Relaxed structures from a DFT study of the reaction Ge2H6(g) → GeH3* + GeH3* (dissociative adsorption) at neighbouring atoms of two dimers in one row (bare Ge and bare Ge) on otherwise H-covered Si(001)-2×1

They can include metastable forms and reference structures, such as a clean host or a free molecule. Learned potentials proposed many of the starting structures, and made any amorphous part.

A slab (Ge2H46Si110), relaxed in r2SCAN+rVV10 with the first 64 atoms held:
158
Lattice="15.3748 0 0 0 15.3748 0 0 0 30" pbc="T T F"
H 1.922 0.789 6
H 5.766 0.789 6
H 9.609 0.789 6
H 13.453 0.789 6
H 1.922 3.055 6
H 5.766 3.055 6
H 9.609 3.055 6
H 13.453 3.055 6
H 1.922 4.633 6
H 5.766 4.633 6
H 9.609 4.633 6
H 13.453 4.633 6
H 1.922 6.899 6
H 5.766 6.899 6
H 9.609 6.899 6
H 13.453 6.899 6
H 1.922 8.476 6
H 5.766 8.476 6
H 9.609 8.476 6
H 13.453 8.476 6
H 1.922 10.742 6
H 5.766 10.742 6
H 9.609 10.742 6
H 13.453 10.742 6
H 1.922 12.32 6
H 5.766 12.32 6
H 9.609 12.32 6
H 13.453 12.32 6
H 1.922 14.586 6
H 5.766 14.586 6
H 9.609 14.586 6
H 13.453 14.586 6
Si 1.922 1.922 6.968
Si 5.766 1.922 6.968
Si 9.609 1.922 6.968
Si 13.453 1.922 6.968
Si 1.922 5.766 6.968
Si 5.766 5.766 6.968
Si 9.609 5.766 6.968
Si 13.453 5.766 6.968
Si 1.922 9.609 6.968
Si 5.766 9.609 6.968
Si 9.609 9.609 6.968
Si 13.453 9.609 6.968
Si 1.922 13.453 6.968
Si 5.766 13.453 6.968
Si 9.609 13.453 6.968
Si 13.453 13.453 6.968
Si 0 1.922 8.327
Si 3.844 1.922 8.327
Si 7.687 1.922 8.327
Si 11.531 1.922 8.327
Si 0 5.766 8.327
Si 3.844 5.766 8.327
Si 7.687 5.766 8.327
Si 11.531 5.766 8.327
Si 0 9.609 8.327
Si 3.844 9.609 8.327
Si 7.687 9.609 8.327
Si 11.531 9.609 8.327
Si 0 13.453 8.327
Si 3.844 13.453 8.327
Si 7.687 13.453 8.327
Si 11.531 13.453 8.327
Si 3.875 0.001 9.682
Si 7.656 0 9.684
Si 11.568 0 9.681
Si 15.344 0.001 9.682
Si 3.875 3.843 9.681
Si 7.656 3.844 9.684
Si 11.567 3.843 9.681
Si 15.344 3.843 9.682
Si 3.875 7.687 9.683
Si 7.657 7.689 9.688
Si 11.559 7.689 9.689
Si 15.341 7.687 9.683
Si 3.875 11.531 9.683
Si 7.657 11.53 9.688
Si 11.558 11.529 9.689
Si 15.341 11.532 9.683
Si 1.922 0 10.957
Si 9.614 0 10.954
Si 1.922 3.843 10.957
Si 9.613 3.843 10.954
Si 1.921 7.687 10.957
Si 9.605 7.694 10.976
Si 1.92 11.532 10.957
Si 9.605 11.525 10.976
Si 5.763 0.003 11.12
Si 13.457 0.002 11.121
Si 5.763 3.84 11.12
Si 13.456 3.841 11.121
Si 5.764 7.685 11.125
Si 13.454 7.686 11.124
Si 5.764 11.533 11.125
Si 13.453 11.533 11.124
Si 1.922 1.922 12.273
Si 9.612 1.922 12.268
Si 1.921 5.765 12.273
Si 9.614 5.766 12.277
Si 1.919 9.609 12.271
Si 9.614 9.61 12.318
Si 1.921 13.453 12.273
Si 9.614 13.454 12.277
Si 5.764 1.922 12.525
Si 13.454 1.922 12.525
Si 5.758 5.76 12.521
Si 13.457 5.76 12.522
Si 5.749 9.609 12.523
Si 13.46 9.609 12.522
Si 5.758 13.458 12.521
Si 13.457 13.458 12.522
Si 0.109 1.922 13.766
Si 3.735 1.922 13.767
Si 7.798 1.921 13.758
Si 11.423 1.922 13.763
Si 7.785 5.728 13.752
Si 0.109 5.764 13.766
Si 3.732 5.764 13.767
Si 11.432 5.759 13.766
Si 0.11 9.609 13.767
Si 3.726 9.609 13.768
Si 7.756 9.609 13.784
Si 11.45 9.61 13.786
Si 0.109 13.454 13.766
Si 3.732 13.454 13.767
Si 7.785 13.489 13.752
Si 11.432 13.459 13.765
Si 0.717 0.001 14.986
Si 3.125 0.001 14.987
Si 8.405 0.013 14.983
Si 10.813 0.003 14.986
Si 0.717 3.843 14.986
Si 3.125 3.843 14.987
Si 8.405 3.829 14.983
Si 10.813 3.84 14.986
Si 0.716 7.686 14.985
Si 3.125 7.686 14.987
Ge 8.408 7.666 14.999
Si 10.863 7.68 14.993
Si 0.716 11.532 14.985
Si 3.124 11.533 14.987
Si 10.863 11.538 14.993
Ge 8.408 11.552 15
H 0.181 0 16.38
H 3.661 0.001 16.381
H 7.865 0.01 16.375
H 11.348 0.006 16.38
H 0.181 3.843 16.38
H 3.661 3.844 16.381
H 7.865 3.833 16.374
H 11.348 3.838 16.379
H 0.18 7.686 16.379
H 3.66 7.688 16.38
H 11.398 7.666 16.386
H 0.18 11.531 16.379
H 3.66 11.532 16.38
H 11.398 11.553 16.386

A slab (Ge4H52Si110), relaxed in r2SCAN+rVV10 with the first 64 atoms held:
166
Lattice="15.3748 0 0 0 15.3748 0 0 0 30" pbc="T T F"
H 1.922 0.789 6
H 5.766 0.789 6
H 9.609 0.789 6
H 13.453 0.789 6
H 1.922 3.055 6
H 5.766 3.055 6
H 9.609 3.055 6
H 13.453 3.055 6
H 1.922 4.633 6
H 5.766 4.633 6
H 9.609 4.633 6
H 13.453 4.633 6
H 1.922 6.899 6
H 5.766 6.899 6
H 9.609 6.899 6
H 13.453 6.899 6
H 1.922 8.476 6
H 5.766 8.476 6
H 9.609 8.476 6
H 13.453 8.476 6
H 1.922 10.742 6
H 5.766 10.742 6
H 9.609 10.742 6
H 13.453 10.742 6
H 1.922 12.32 6
H 5.766 12.32 6
H 9.609 12.32 6
H 13.453 12.32 6
H 1.922 14.586 6
H 5.766 14.586 6
H 9.609 14.586 6
H 13.453 14.586 6
Si 1.922 1.922 6.968
Si 5.766 1.922 6.968
Si 9.609 1.922 6.968
Si 13.453 1.922 6.968
Si 1.922 5.766 6.968
Si 5.766 5.766 6.968
Si 9.609 5.766 6.968
Si 13.453 5.766 6.968
Si 1.922 9.609 6.968
Si 5.766 9.609 6.968
Si 9.609 9.609 6.968
Si 13.453 9.609 6.968
Si 1.922 13.453 6.968
Si 5.766 13.453 6.968
Si 9.609 13.453 6.968
Si 13.453 13.453 6.968
Si 0 1.922 8.327
Si 3.844 1.922 8.327
Si 7.687 1.922 8.327
Si 11.531 1.922 8.327
Si 0 5.766 8.327
Si 3.844 5.766 8.327
Si 7.687 5.766 8.327
Si 11.531 5.766 8.327
Si 0 9.609 8.327
Si 3.844 9.609 8.327
Si 7.687 9.609 8.327
Si 11.531 9.609 8.327
Si 0 13.453 8.327
Si 3.844 13.453 8.327
Si 7.687 13.453 8.327
Si 11.531 13.453 8.327
Si 3.882 -0.001 9.688
Si 7.656 0 9.688
Si 11.56 0.001 9.684
Si 15.341 0.001 9.683
Si 3.871 3.842 9.679
Si 7.652 3.844 9.682
Si 11.565 3.844 9.682
Si 15.342 3.842 9.68
Si 3.88 7.688 9.685
Si 7.657 7.688 9.686
Si 11.564 7.686 9.682
Si 15.344 7.688 9.683
Si 3.876 11.533 9.683
Si 7.653 11.53 9.689
Si 11.557 11.53 9.688
Si 15.341 11.532 9.683
Si 1.922 0 10.954
Si 1.92 3.841 10.957
Si 9.607 3.832 10.955
Si 1.924 7.692 10.959
Si 9.612 7.699 10.963
Si 1.921 11.534 10.956
Si 9.604 11.536 10.971
Si 9.609 15.358 10.965
Si 5.758 3.832 11.115
Si 13.455 3.836 11.12
Si 5.769 7.7 11.13
Si 13.454 7.691 11.121
Si 5.759 11.544 11.127
Si 13.453 11.539 11.121
Si 5.771 15.363 11.136
Si 13.451 15.372 11.121
Si 1.921 1.92 12.273
Si 9.608 1.912 12.273
Si 1.918 5.766 12.268
Si 9.624 5.767 12.264
Si 1.925 9.614 12.277
Si 9.616 9.61 12.3
Si 9.589 13.446 12.301
Si 1.92 13.456 12.273
Si 5.766 1.918 12.528
Si 13.451 1.918 12.524
Si 5.739 5.759 12.503
Si 13.465 5.76 12.511
Si 5.766 9.626 12.531
Si 13.454 9.616 12.517
Si 13.435 13.457 12.528
Si 5.796 13.449 12.554
Si 7.766 5.684 13.73
Si 0.107 1.92 13.765
Si 3.734 1.919 13.767
Si 7.797 1.9 13.768
Si 11.421 1.906 13.766
Si 11.443 5.749 13.757
Si 0.11 5.764 13.765
Si 3.726 5.763 13.765
Si 0.104 9.614 13.759
Si 3.735 9.623 13.779
Si 11.444 9.663 13.778
Si 7.781 9.809 13.781
Si 7.814 13.376 13.826
Si 11.411 13.433 13.777
Si 0.097 13.459 13.755
Si 3.739 13.457 13.759
Ge 8.477 7.739 14.697
Si 10.907 7.701 14.947
Si 0.715 3.841 14.984
Si 3.123 3.841 14.986
Si 8.421 3.814 14.991
Si 10.827 3.834 14.984
Si 0.711 7.691 14.979
Si 3.119 7.689 14.979
Si 0.696 11.539 14.977
Si 3.1 11.549 14.984
Si 10.771 11.542 15.029
Si 8.392 15.347 14.981
Si 0.714 15.372 14.984
Si 3.123 15.371 14.985
Si 10.802 15.362 14.986
Ge 8.292 11.553 15.402
H 5.463 9.821 16.259
H 11.478 11.534 16.349
H 0.178 -0.001 16.377
H 3.656 -0.001 16.38
H 7.874 0.016 16.382
H 11.343 0.006 16.378
H 0.179 3.846 16.379
H 3.66 3.85 16.38
H 11.359 3.845 16.38
H 7.871 3.856 16.379
H 0.182 7.688 16.376
H 3.645 7.664 16.378
H 7.9 7.719 16.447
H 11.271 7.673 16.394
H 0.163 11.535 16.372
H 3.6 11.574 16.391
Ge 5.832 9.81 17.732
Ge 7.739 8.361 17.917
H 9.092 8.997 18.195
H 6.205 11.197 18.222
H 4.681 9.227 18.549
H 7.569 7.098 18.756

A slab (Ge4H52Si110), relaxed in r2SCAN+rVV10 with the first 64 atoms held:
166
Lattice="15.3748 0 0 0 15.3748 0 0 0 30" pbc="T T F"
H 1.922 0.789 6
H 5.766 0.789 6
H 9.609 0.789 6
H 13.453 0.789 6
H 1.922 3.055 6
H 5.766 3.055 6
H 9.609 3.055 6
H 13.453 3.055 6
H 1.922 4.633 6
H 5.766 4.633 6
H 9.609 4.633 6
H 13.453 4.633 6
H 1.922 6.899 6
H 5.766 6.899 6
H 9.609 6.899 6
H 13.453 6.899 6
H 1.922 8.476 6
H 5.766 8.476 6
H 9.609 8.476 6
H 13.453 8.476 6
H 1.922 10.742 6
H 5.766 10.742 6
H 9.609 10.742 6
H 13.453 10.742 6
H 1.922 12.32 6
H 5.766 12.32 6
H 9.609 12.32 6
H 13.453 12.32 6
H 1.922 14.586 6
H 5.766 14.586 6
H 9.609 14.586 6
H 13.453 14.586 6
Si 1.922 1.922 6.968
Si 5.766 1.922 6.968
Si 9.609 1.922 6.968
Si 13.453 1.922 6.968
Si 1.922 5.766 6.968
Si 5.766 5.766 6.968
Si 9.609 5.766 6.968
Si 13.453 5.766 6.968
Si 1.922 9.609 6.968
Si 5.766 9.609 6.968
Si 9.609 9.609 6.968
Si 13.453 9.609 6.968
Si 1.922 13.453 6.968
Si 5.766 13.453 6.968
Si 9.609 13.453 6.968
Si 13.453 13.453 6.968
Si 0 1.922 8.327
Si 3.844 1.922 8.327
Si 7.687 1.922 8.327
Si 11.531 1.922 8.327
Si 0 5.766 8.327
Si 3.844 5.766 8.327
Si 7.687 5.766 8.327
Si 11.531 5.766 8.327
Si 0 9.609 8.327
Si 3.844 9.609 8.327
Si 7.687 9.609 8.327
Si 11.531 9.609 8.327
Si 0 13.453 8.327
Si 3.844 13.453 8.327
Si 7.687 13.453 8.327
Si 11.531 13.453 8.327
Si 3.871 0.001 9.68
Si 7.651 -0.001 9.683
Si 15.342 0.001 9.681
Si 3.882 3.845 9.687
Si 7.656 3.844 9.687
Si 11.561 3.844 9.684
Si 15.341 3.844 9.683
Si 3.876 7.685 9.681
Si 7.654 7.688 9.687
Si 11.561 7.688 9.686
Si 15.342 7.686 9.683
Si 3.879 11.531 9.685
Si 7.657 11.531 9.686
Si 11.566 11.532 9.683
Si 15.345 11.531 9.683
Si 11.562 15.373 9.683
Si 1.92 0.004 10.958
Si 9.605 0.007 10.959
Si 1.923 3.849 10.955
Si 9.61 3.857 10.963
Si 1.922 7.685 10.956
Si 9.608 7.675 10.965
Si 1.925 11.531 10.96
Si 9.613 11.519 10.961
Si 5.757 0.01 11.118
Si 13.454 0.007 11.12
Si 5.77 3.854 11.134
Si 13.451 3.851 11.122
Si 5.758 7.672 11.123
Si 13.455 7.678 11.122
Si 5.77 11.523 11.129
Si 13.455 11.525 11.122
Si 1.918 1.928 12.27
Si 9.608 1.929 12.272
Si 1.924 5.767 12.277
Si 9.591 5.768 12.299
Si 1.925 9.606 12.273
Si 9.623 9.603 12.289
Si 9.618 13.446 12.272
Si 1.92 13.456 12.273
Si 5.765 1.925 12.527
Si 13.449 1.929 12.52
Si 13.439 5.765 12.534
Si 5.768 9.594 12.519
Si 13.458 9.599 12.519
Si 5.737 13.461 12.512
Si 13.462 13.456 12.509
Si 5.797 5.767 12.552
Si 7.761 13.526 13.748
Si 0.103 1.931 13.76
Si 3.731 1.931 13.763
Si 7.797 1.942 13.766
Si 11.422 1.938 13.763
Si 0.104 5.767 13.763
Si 3.745 5.768 13.762
Si 7.814 5.839 13.822
Si 11.41 5.787 13.779
Si 7.785 9.392 13.757
Si 11.445 9.547 13.777
Si 0.109 9.601 13.761
Si 3.74 9.6 13.766
Si 0.105 13.456 13.763
Si 3.724 13.462 13.78
Si 11.443 13.466 13.759
Ge 8.481 11.455 14.679
Si 10.914 11.51 14.947
Si 0.699 0.008 14.978
Si 3.103 0.017 14.985
Si 8.43 0.032 14.989
Si 10.834 0.01 14.981
Si 0.716 3.849 14.984
Si 3.124 3.851 14.985
Si 8.391 3.869 14.978
Si 10.802 3.856 14.985
Si 0.718 7.684 14.987
Si 3.126 7.682 14.988
Si 10.757 7.674 15.031
Si 0.706 11.528 14.976
Si 3.112 11.525 14.972
Ge 8.27 7.666 15.401
H 0.167 0.004 16.374
H 3.615 0.034 16.387
H 7.897 0.007 16.383
H 11.36 -0.001 16.379
H 0.18 3.843 16.378
H 3.658 3.842 16.38
H 7.872 3.824 16.379
H 11.341 3.835 16.378
H 0.181 7.69 16.381
H 3.662 7.69 16.383
H 11.464 7.685 16.351
H 0.183 11.53 16.375
H 3.622 11.521 16.378
H 11.266 11.535 16.398
H 5.586 13.778 16.408
H 8.057 11.324 16.509
H 5.951 10.024 16.66
Ge 6.795 11.008 17.452
Ge 5.813 13.174 17.785
H 4.493 13.029 18.527
H 6.778 14.036 18.587
H 7.424 10.35 18.672

A slab (Ge4H52Si110), relaxed in r2SCAN+rVV10 with the first 64 atoms held:
166
Lattice="15.3748 0 0 0 15.3748 0 0 0 30" pbc="T T F"
H 1.922 0.789 6
H 5.766 0.789 6
H 9.609 0.789 6
H 13.453 0.789 6
H 1.922 3.055 6
H 5.766 3.055 6
H 9.609 3.055 6
H 13.453 3.055 6
H 1.922 4.633 6
H 5.766 4.633 6
H 9.609 4.633 6
H 13.453 4.633 6
H 1.922 6.899 6
H 5.766 6.899 6
H 9.609 6.899 6
H 13.453 6.899 6
H 1.922 8.476 6
H 5.766 8.476 6
H 9.609 8.476 6
H 13.453 8.476 6
H 1.922 10.742 6
H 5.766 10.742 6
H 9.609 10.742 6
H 13.453 10.742 6
H 1.922 12.32 6
H 5.766 12.32 6
H 9.609 12.32 6
H 13.453 12.32 6
H 1.922 14.586 6
H 5.766 14.586 6
H 9.609 14.586 6
H 13.453 14.586 6
Si 1.922 1.922 6.968
Si 5.766 1.922 6.968
Si 9.609 1.922 6.968
Si 13.453 1.922 6.968
Si 1.922 5.766 6.968
Si 5.766 5.766 6.968
Si 9.609 5.766 6.968
Si 13.453 5.766 6.968
Si 1.922 9.609 6.968
Si 5.766 9.609 6.968
Si 9.609 9.609 6.968
Si 13.453 9.609 6.968
Si 1.922 13.453 6.968
Si 5.766 13.453 6.968
Si 9.609 13.453 6.968
Si 13.453 13.453 6.968
Si 0 1.922 8.327
Si 3.844 1.922 8.327
Si 7.687 1.922 8.327
Si 11.531 1.922 8.327
Si 0 5.766 8.327
Si 3.844 5.766 8.327
Si 7.687 5.766 8.327
Si 11.531 5.766 8.327
Si 0 9.609 8.327
Si 3.844 9.609 8.327
Si 7.687 9.609 8.327
Si 11.531 9.609 8.327
Si 0 13.453 8.327
Si 3.844 13.453 8.327
Si 7.687 13.453 8.327
Si 11.531 13.453 8.327
Si 3.87 0.002 9.678
Si 7.653 -0.001 9.681
Si 11.568 -0.001 9.681
Si 15.343 0.001 9.682
Si 3.881 3.844 9.687
Si 7.656 3.844 9.686
Si 11.563 3.843 9.685
Si 15.342 3.844 9.684
Si 3.873 7.684 9.68
Si 7.652 7.689 9.688
Si 11.558 7.69 9.69
Si 15.339 7.686 9.684
Si 3.878 11.53 9.684
Si 7.659 11.531 9.685
Si 11.567 11.531 9.684
Si 15.343 11.531 9.683
Si 1.921 0.002 10.959
Si 9.611 0.013 10.952
Si 1.923 3.846 10.957
Si 9.61 3.86 10.961
Si 1.92 7.683 10.956
Si 9.603 7.682 10.972
Si 1.923 11.528 10.958
Si 9.614 11.521 10.961
Si 5.757 0.012 11.112
Si 13.456 0.005 11.123
Si 13.453 3.849 11.125
Si 5.77 3.853 11.132
Si 5.756 7.669 11.12
Si 13.452 7.681 11.127
Si 5.77 11.519 11.125
Si 13.455 11.525 11.127
Si 1.922 1.924 12.274
Si 9.61 1.932 12.269
Si 1.923 5.765 12.277
Si 9.59 5.769 12.299
Si 1.922 9.605 12.273
Si 9.618 9.612 12.302
Si 1.921 13.452 12.271
Si 9.628 13.456 12.26
Si 5.765 1.924 12.525
Si 13.454 1.926 12.525
Si 5.795 5.764 12.549
Si 13.439 5.764 12.536
Si 5.762 9.59 12.516
Si 13.455 9.601 12.528
Si 5.738 13.461 12.497
Si 13.466 13.455 12.517
Si 7.766 13.528 13.716
Si 0.109 1.925 13.767
Si 3.736 1.926 13.766
Si 7.797 1.939 13.762
Si 11.422 1.94 13.762
Si 0.104 5.765 13.764
Si 3.744 5.765 13.762
Si 7.811 5.834 13.818
Si 11.408 5.788 13.779
Si 7.768 9.378 13.767
Si 0.111 9.602 13.767
Si 3.737 9.596 13.763
Si 11.44 9.551 13.79
Si 0.114 13.452 13.77
Si 3.73 13.454 13.77
Si 11.441 13.465 13.764
Ge 8.457 11.459 14.659
Si 0.718 0.003 14.986
Si 3.126 0.005 14.985
Si 8.422 0.024 14.981
Si 10.828 0.012 14.98
Si 0.719 3.847 14.986
Si 3.127 3.848 14.985
Si 8.389 3.866 14.976
Si 10.8 3.857 14.984
Si 0.719 7.682 14.988
Si 3.127 7.679 14.989
Si 10.751 7.671 15.034
Si 0.722 11.526 14.983
Si 3.131 11.523 14.978
Si 10.889 11.514 14.955
Ge 8.262 7.651 15.406
H 3.663 -0.001 16.38
H 11.361 0.007 16.376
H 0.185 3.842 16.38
H 3.662 3.843 16.38
H 7.87 3.824 16.376
H 11.338 3.836 16.377
H 0.182 7.686 16.382
H 3.664 7.689 16.382
H 11.456 7.677 16.354
H 7.801 11.281 16.41
H 0.195 11.529 16.381
H 3.665 11.526 16.375
H 11.232 11.544 16.409
H 0.185 15.373 16.381
H 7.867 15.369 16.37
H 6.156 13.033 16.98
Ge 7.144 12.076 17.632
H 9.87 13.808 17.776
H 6.408 10.984 18.398
Ge 8.984 13.099 18.787
H 9.762 11.994 19.486
H 8.456 14.099 19.807

A slab (Ge4H52Si110), relaxed in r2SCAN+rVV10 with the first 64 atoms held:
166
Lattice="15.3748 0 0 0 15.3748 0 0 0 30" pbc="T T F"
H 1.922 0.789 6
H 5.766 0.789 6
H 9.609 0.789 6
H 13.453 0.789 6
H 1.922 3.055 6
H 5.766 3.055 6
H 9.609 3.055 6
H 13.453 3.055 6
H 1.922 4.633 6
H 5.766 4.633 6
H 9.609 4.633 6
H 13.453 4.633 6
H 1.922 6.899 6
H 5.766 6.899 6
H 9.609 6.899 6
H 13.453 6.899 6
H 1.922 8.476 6
H 5.766 8.476 6
H 9.609 8.476 6
H 13.453 8.476 6
H 1.922 10.742 6
H 5.766 10.742 6
H 9.609 10.742 6
H 13.453 10.742 6
H 1.922 12.32 6
H 5.766 12.32 6
H 9.609 12.32 6
H 13.453 12.32 6
H 1.922 14.586 6
H 5.766 14.586 6
H 9.609 14.586 6
H 13.453 14.586 6
Si 1.922 1.922 6.968
Si 5.766 1.922 6.968
Si 9.609 1.922 6.968
Si 13.453 1.922 6.968
Si 1.922 5.766 6.968
Si 5.766 5.766 6.968
Si 9.609 5.766 6.968
Si 13.453 5.766 6.968
Si 1.922 9.609 6.968
Si 5.766 9.609 6.968
Si 9.609 9.609 6.968
Si 13.453 9.609 6.968
Si 1.922 13.453 6.968
Si 5.766 13.453 6.968
Si 9.609 13.453 6.968
Si 13.453 13.453 6.968
Si 0 1.922 8.327
Si 3.844 1.922 8.327
Si 7.687 1.922 8.327
Si 11.531 1.922 8.327
Si 0 5.766 8.327
Si 3.844 5.766 8.327
Si 7.687 5.766 8.327
Si 11.531 5.766 8.327
Si 0 9.609 8.327
Si 3.844 9.609 8.327
Si 7.687 9.609 8.327
Si 11.531 9.609 8.327
Si 0 13.453 8.327
Si 3.844 13.453 8.327
Si 7.687 13.453 8.327
Si 11.531 13.453 8.327
Si 3.875 0.001 9.682
Si 7.655 -0.001 9.684
Si 11.567 0 9.681
Si 15.344 0.001 9.682
Si 3.875 3.843 9.682
Si 7.655 3.845 9.685
Si 11.567 3.843 9.679
Si 15.345 3.843 9.682
Si 3.876 7.687 9.684
Si 7.656 7.689 9.689
Si 11.559 7.689 9.688
Si 15.343 7.687 9.683
Si 3.876 11.532 9.683
Si 7.656 11.529 9.689
Si 11.559 11.53 9.687
Si 15.342 11.532 9.682
Si 1.922 0.001 10.958
Si 9.613 -0.001 10.954
Si 1.923 3.845 10.959
Si 9.614 3.841 10.952
Si 1.922 7.687 10.96
Si 9.606 7.692 10.974
Si 1.921 11.532 10.957
Si 9.607 11.526 10.972
Si 5.762 0.003 11.122
Si 13.456 0.002 11.12
Si 5.761 3.843 11.124
Si 13.456 3.839 11.118
Si 5.763 7.685 11.128
Si 13.453 7.685 11.122
Si 5.763 11.531 11.127
Si 13.453 11.536 11.12
Si 1.923 1.923 12.275
Si 9.613 1.921 12.267
Si 1.923 5.766 12.277
Si 9.615 5.762 12.274
Si 1.92 9.611 12.274
Si 9.62 9.61 12.313
Si 1.921 13.454 12.274
Si 9.613 13.452 12.277
Si 5.763 1.923 12.526
Si 13.454 1.921 12.524
Si 5.756 5.762 12.529
Si 13.455 5.757 12.516
Si 5.746 9.607 12.528
Si 13.459 9.613 12.515
Si 5.756 13.457 12.523
Si 13.456 13.458 12.521
Si 0.108 1.922 13.766
Si 3.734 1.924 13.77
Si 7.799 1.922 13.756
Si 11.423 1.921 13.762
Si 7.789 5.726 13.75
Si 0.104 5.76 13.76
Si 3.73 5.767 13.781
Si 11.434 5.757 13.761
Si 0.104 9.614 13.76
Si 3.723 9.61 13.779
Si 7.761 9.608 13.774
Si 11.455 9.612 13.782
Si 0.107 13.456 13.765
Si 3.73 13.455 13.77
Si 7.785 13.488 13.752
Si 11.431 13.459 13.765
Si 0.715 0.001 14.986
Si 3.124 0.002 14.988
Si 8.405 0.014 14.982
Si 10.813 0.003 14.985
Si 0.713 3.844 14.987
Si 3.121 3.842 14.995
Si 8.407 3.828 14.983
Si 10.815 3.84 14.985
Si 0.692 7.687 14.976
Si 3.094 7.689 14.988
Ge 8.428 7.668 14.978
Si 10.876 7.681 14.987
Si 0.71 11.534 14.985
Si 3.118 11.536 14.992
Ge 8.41 11.547 14.994
Si 10.866 11.537 14.992
H 5.714 9.534 16.158
H 5.812 6.013 16.285
H 0.178 0.001 16.38
H 3.658 0.001 16.383
H 7.864 0.011 16.373
H 11.347 0.005 16.379
H 0.173 3.844 16.379
H 3.653 3.839 16.39
H 7.867 3.822 16.374
H 11.35 3.838 16.379
H 0.157 7.688 16.37
H 3.584 7.698 16.399
H 11.4 7.667 16.384
H 0.171 11.531 16.377
H 3.647 11.539 16.388
H 11.398 11.552 16.386
Ge 6.274 9.032 17.488
Ge 6.131 6.632 17.645
H 7.722 9.512 17.59
H 7.458 6.057 18.13
H 5.028 6.219 18.619
H 5.469 9.686 18.611
